Relaxed point defects in LiCaN (P42/mmc)

Each is one defect in a periodic cell, named by the atoms that it adds and removes. Nearby atoms may have rearranged, and its site needn't be the most stable one. Unless it was free, the lattice is the bulk crystal's, which may come from another functional.

Ca in place of one Li atom (Ca17Li15N16, charge +1), relaxed in r2SCAN:
48
Lattice="0 7.5617 -6.4198 7.5617 0 -6.4198 -7.5617 0 -6.4198" pbc="T T T"
Ca -0.23 7.439 -17.682
N -1.948 7.548 -16.002
Li -1.892 5.671 -15.906
Ca 0.067 3.742 -14.457
Ca 0.013 7.536 -14.492
Ca 3.767 7.535 -14.49
Li -1.89 5.672 -13.059
N -3.77 5.656 -12.898
N -0.011 5.688 -12.897
N 3.791 5.69 -12.896
N -0.105 1.89 -12.799
Li 1.89 5.647 -12.762
Li -5.671 5.696 -12.764
Ca 1.889 1.892 -11.68
Ca -3.77 3.778 -11.28
Ca -0.231 3.905 -11.262
Ca 4.011 3.906 -11.265
Ca -3.55 7.436 -11.262
N 1.893 0.109 -9.869
N 1.893 3.675 -9.866
Li 1.891 5.624 -9.765
Li -5.671 5.721 -9.766
N -5.669 3.798 -9.732
N 1.891 7.547 -9.733
Li -1.886 1.89 -9.587
Li 5.664 1.89 -9.588
N -1.95 3.795 -9.584
N 5.724 3.795 -9.583
N -1.836 7.547 -9.584
Li -1.892 5.671 -9.488
Li 1.891 1.89 -9.073
Ca 0.011 3.806 -8.072
Ca 3.769 3.805 -8.066
Ca -3.849 0.039 -8.035
Ca -3.85 3.742 -8.03
Li -1.824 1.89 -6.585
N 0.051 1.891 -6.559
N 3.728 1.889 -6.559
Li 5.603 1.89 -6.585
Li -1.89 5.671 -6.637
N -0.01 5.655 -6.477
N -3.677 1.888 -6.377
Li 1.89 1.891 -6.307
Ca -0.013 0.006 -4.855
Ca 3.793 0.005 -4.856
Ca -0.011 3.778 -4.855
Li 1.891 1.892 -3.291
Ca 0.066 0.037 -1.617

One interstitial Li atom (Ca32Li33N32, charge +1), relaxed in r2SCAN:
97
Lattice="7.5617 7.5617 -6.4198 7.5617 -7.5617 -6.4198 -7.5617 7.5617 -6.4198" pbc="T T T"
Li 5.673 5.672 -16.051
N 5.669 7.566 -16.045
Li 9.453 5.668 -15.766
Ca 7.547 7.573 -14.45
Ca 3.777 3.792 -14.444
Ca 7.547 3.768 -14.445
Ca 3.779 7.552 -14.441
Ca 3.825 11.292 -14.439
Li 1.89 13.198 -13.889
Li 1.891 1.881 -12.838
N 3.792 1.913 -12.842
Li 5.679 1.92 -12.843
N 7.565 1.902 -12.836
Li 9.452 1.881 -12.841
N 11.339 1.902 -12.836
Li 1.891 5.672 -12.84
N 3.783 5.672 -12.839
Li 5.675 5.672 -12.838
N 7.576 5.672 -12.84
N 3.793 9.431 -12.838
Li 5.679 9.424 -12.835
Li 1.891 9.463 -12.845
N 0.152 13.233 -12.836
Ca 7.559 0.003 -11.232
Ca 11.345 0.003 -11.233
Ca -0.043 0.053 -11.238
Ca 3.823 0.053 -11.239
Ca 0.003 3.792 -11.238
Ca 3.777 3.792 -11.237
Ca 7.547 3.771 -11.228
Ca 0.005 7.552 -11.234
Ca 3.775 7.552 -11.234
Ca -0.032 11.294 -11.235
Ca 3.812 11.294 -11.234
N 1.891 -0.054 -9.731
Li 1.891 1.866 -9.66
N 1.89 11.385 -9.706
Li 5.67 -1.89 -9.631
Li 9.452 -1.887 -9.638
N 5.674 0.005 -9.626
N 9.453 0.015 -9.636
Li -1.89 1.891 -9.629
Li 5.671 1.891 -9.63
Li 9.452 1.915 -9.596
N -1.887 3.778 -9.634
N 1.89 3.767 -9.622
N 5.669 3.778 -9.634
Li -1.891 5.672 -9.63
Li 1.891 5.669 -9.621
Li 5.672 5.672 -9.63
N -1.89 7.565 -9.631
N 1.891 7.57 -9.617
N 5.67 7.565 -9.631
Li -1.891 9.453 -9.628
Li 1.891 9.469 -9.648
N -1.892 11.34 -9.627
N 9.452 3.835 -9.526
Ca 3.798 -3.793 -8.026
Ca 7.567 -3.77 -8.024
Ca 3.797 0.012 -8.029
Ca 7.565 -0.01 -8.022
Ca 7.518 3.73 -8.019
Ca -0.002 3.78 -8.026
Ca 3.784 3.78 -8.026
Ca -3.75 7.609 -8.023
Ca -0.004 7.562 -8.024
Ca 3.786 7.562 -8.023
Li 5.664 -5.642 -6.423
N 7.551 -5.649 -6.422
Li 1.891 -1.889 -6.417
N 3.767 -1.89 -6.419
Li 5.668 -1.89 -6.418
N 7.56 -1.89 -6.419
N 0.004 1.88 -6.423
Li 1.89 1.902 -6.418
N 3.777 1.881 -6.422
Li 5.664 1.862 -6.415
N 7.55 1.869 -6.418
N -3.932 5.672 -6.416
Li -1.962 5.672 -6.416
N -0.036 5.673 -6.418
Li 1.89 5.672 -6.419
N 3.817 5.672 -6.419
Li 5.743 5.672 -6.417
Li -5.671 5.702 -5.348
Ca 3.795 -3.791 -4.808
Ca -0.015 0.014 -4.812
Ca 3.796 0.014 -4.812
Ca -0.005 3.782 -4.815
Ca 3.785 3.782 -4.815
Li 1.89 -1.885 -3.481
Li -1.89 1.891 -3.208
Li 1.891 1.876 -3.189
N -1.888 3.778 -3.207
N 1.891 3.774 -3.221
N 1.891 -0.039 -3.134
Ca -0.03 0.048 -1.604
